Relaxed crystal structures

ClF2 (P-1), relaxed in r2SCAN+rVV10:
{"group": "P-1", "cell": {"a": 6.193, "b": 11.353, "c": 3.548, "alpha": 60.59, "beta": 65.45, "gamma": 81.97}, "sites": [["Cl", "2i", 0.8077, 0.119, 0.0026], ["F", "2i", 0.094, 0.1048, 0.0096], ["F", "2i", 0.5268, 0.1413, -0.0055], ["F", "2i", 0.8131, 0.2662, -0.0426], ["Cl", "2i", 0.3064, 0.3698, -0.0085], ["F", "2i", 0.2123, 0.5082, 0.0237]]}

ClF2 (P-1), relaxed in r2SCAN+rVV10:
{"group": "P-1", "cell": {"a": 11.227, "b": 6.084, "c": 4.39, "alpha": 91.1, "beta": 76, "gamma": 95.05}, "sites": [["Cl", "2i", 0.1258, 0.2758, 0.3018], ["Cl", "2i", 0.2663, 0.8892, 0.7198], ["Cl", "2i", 0.4484, 0.386, 0.146], ["F", "2i", 0.0359, 0.2933, 0.0682], ["F", "2i", 0.1224, 0.5518, 0.3704], ["F", "2i", 0.1222, 0.985, 0.2165], ["F", "2i", 0.3619, 0.8697, 0.3803], ["F", "2i", 0.276, 0.62, 0.7864], ["F", "2i", 0.2646, 0.177, 0.6257]]}

Te2Cl (C2/m), relaxed in r2SCAN:
{"group": "C2/m", "cell": {"a": 15.692, "b": 4.024, "c": 8.54, "beta": 130.04}, "sites": [["Te", "4i", 0.08, 0, 0.2264], ["Te", "4i", 0.7179, 0, 0.2436], ["Cl", "4i", 0.3512, 0, 0.2818]]}

(ClO2F)2(Cl2)(ClF3)2 (P-1), relaxed in r2SCAN+rVV10:
{"group": "P-1", "cell": {"a": 10.02, "b": 6.857, "c": 4.74, "alpha": 76.94, "beta": 103.47, "gamma": 104.63}, "sites": [["Cl", "2i", 0.1324, 0.2685, 0.3564], ["Cl", "2i", 0.2725, 0.8893, 0.0439], ["Cl", "2i", 0.4799, 0.4532, 0.3057], ["F", "2i", 0.0535, 0.3297, 0.0199], ["F", "2i", 0.1706, 0.5278, 0.3827], ["F", "2i", 0.0876, 1.0163, 0.3056], ["F", "2i", 0.2644, 0.151, 0.8513], ["O", "2i", 0.2718, 0.7935, 0.8061], ["O", "2i", 0.4038, 0.9292, 0.2391]]}

ClO2F (P21/c), relaxed in r2SCAN+rVV10:
{"group": "P2_1/c", "cell": {"a": 7.196, "b": 5.264, "c": 6.373, "beta": 92.07}, "sites": [["Cl", "4e", 0.2366, 0.0276, 0.2518], ["F", "4e", 0.1236, 0.3096, 0.3331], ["O", "4e", 0.4123, 0.1258, 0.1948], ["O", "4e", 0.2403, -0.1146, 0.4427]]}

(ClO2F)4(Cl2) (P-1), relaxed in r2SCAN+rVV10:
{"group": "P-1", "cell": {"a": 9.299, "b": 5.179, "c": 6.604, "alpha": 90.5, "beta": 95.24, "gamma": 76.2}, "sites": [["Cl", "2i", 0.1619, 0.9865, 0.284], ["Cl", "2i", 0.2186, 0.3899, 0.7939], ["Cl", "2i", 0.4665, 0.3749, 0.4008], ["F", "2i", 0.0928, 0.32, 0.3492], ["F", "2i", 0.0909, 0.2156, 0.8719], ["O", "2i", 0.3059, 0.9936, 0.2295], ["O", "2i", 0.3543, 0.1906, 0.8222], ["O", "2i", 0.1622, 0.8565, 0.4741], ["O", "2i", 0.2042, 0.5989, 0.9387]]}

(ClO2F)2(Cl2)(ClF3)2 (P-1), relaxed in r2SCAN:
{"group": "P-1", "cell": {"a": 10.774, "b": 6.937, "c": 4.83, "alpha": 75.77, "beta": 102.14, "gamma": 104.83}, "sites": [["Cl", "2i", 0.1363, 0.2625, 0.3598], ["Cl", "2i", 0.273, 0.8898, 0.0422], ["Cl", "2i", 0.4776, 0.4543, 0.311], ["F", "2i", 0.0507, 0.3176, 0.0446], ["F", "2i", 0.1705, 0.5205, 0.3736], ["F", "2i", 0.0959, 0.0108, 0.3234], ["F", "2i", 0.2636, 0.1481, 0.8453], ["O", "2i", 0.2791, 0.797, 0.8146], ["O", "2i", 0.3914, 0.9327, 0.2349]]}

(ClO2F)2(Cl2)(ClF3)2 (P-1), relaxed in r2SCAN+rVV10:
{"group": "P-1", "cell": {"a": 10.445, "b": 6.522, "c": 4.839, "alpha": 75.83, "beta": 82.78, "gamma": 99.66}, "sites": [["Cl", "2i", 0.2265, 0.5666, 0.2682], ["Cl", "2i", 0.3656, 0.2014, 0.8491], ["Cl", "2i", 0.0458, 1.0691, 0.7957], ["F", "2i", 0.1449, 0.6237, 0.0059], ["F", "2i", 0.2597, 0.8393, 0.2588], ["F", "2i", 0.1878, 0.2949, 0.2663], ["F", "2i", 0.3539, 0.476, 0.6445], ["O", "2i", 0.3977, 0.106, 0.6216], ["O", "2i", 0.4712, 0.2573, -0.0056]]}

(ClO2F)2(Cl2)(ClF3)2 (P-1), relaxed in r2SCAN+rVV10:
{"group": "P-1", "cell": {"a": 7.56, "b": 10.175, "c": 4.191, "alpha": 90.66, "beta": 101.34, "gamma": 95.92}, "sites": [["Cl", "2i", 0.8357, 0.3536, 0.3925], ["Cl", "2i", 0.2628, 0.0134, 0.2866], ["Cl", "2i", 0.4732, 0.4016, 0.4755], ["F", "2i", 0.8109, 0.4697, 0.0963], ["F", "2i", 0.0427, 0.3488, 0.3466], ["F", "2i", 0.8769, 0.2362, 0.6965], ["F", "2i", 0.4478, 0.1405, 0.4211], ["O", "2i", 0.2971, -0.0221, -0.0242], ["O", "2i", 0.111, 0.0866, 0.2761]]}
